Relaxed crystal structures

YPtGa (P-62m), relaxed in r2SCAN:
{"group": "P-62m", "cell": {"a": 7.273, "c": 3.842}, "sites": [["Y", "3f", 0.4091, 0, 0], ["Pt", "1a", 0, 0, 0], ["Pt", "2d", "1/3", "2/3", 0.5], ["Ga", "3g", 0.7485, 0, 0.5]]}

ScPtGa (P-62m), relaxed in r2SCAN:
{"group": "P-62m", "cell": {"a": 7.213, "c": 3.447}, "sites": [["Sc", "3f", 0.3982, 0, 0], ["Pt", "1a", 0, 0, 0], ["Pt", "2d", "1/3", "2/3", 0.5], ["Ga", "3g", 0.7297, 0, 0.5]]}

LuPtGa (P-62m), relaxed in r2SCAN:
{"group": "P-62m", "cell": {"a": 7.262, "c": 3.672}, "sites": [["Lu", "3f", 0.4033, 0, 0], ["Pt", "1a", 0, 0, 0], ["Pt", "2d", "1/3", "2/3", 0.5], ["Ga", "3g", 0.7397, 0, 0.5]]}

LaPtGa (P-62m), relaxed in r2SCAN:
{"group": "P-62m", "cell": {"a": 7.349, "c": 4.176}, "sites": [["La", "3f", 0.419, 0, 0], ["Pt", "1a", 0, 0, 0], ["Pt", "2d", "1/3", "2/3", 0.5], ["Ga", "3g", 0.7711, 0, 0.5]]}

GdPtGa (P-62m), relaxed in r2SCAN:
{"group": "P-62m", "cell": {"a": 7.293, "c": 3.898}, "sites": [["Gd", "3f", 0.4103, 0, 0], ["Pt", "1a", 0, 0, 0], ["Pt", "2d", "1/3", "2/3", 0.5], ["Ga", "3g", 0.7526, 0, 0.5]]}

LaPtB (I41md), relaxed in r2SCAN:
{"group": "I4_1md", "cell": {"a": 4.156, "c": 13.044}, "sites": [["La", "4a", 0, 0, 0], ["Pt", "4a", 0, 0, 0.5777], ["B", "4a", 0, 0, 0.413]]}
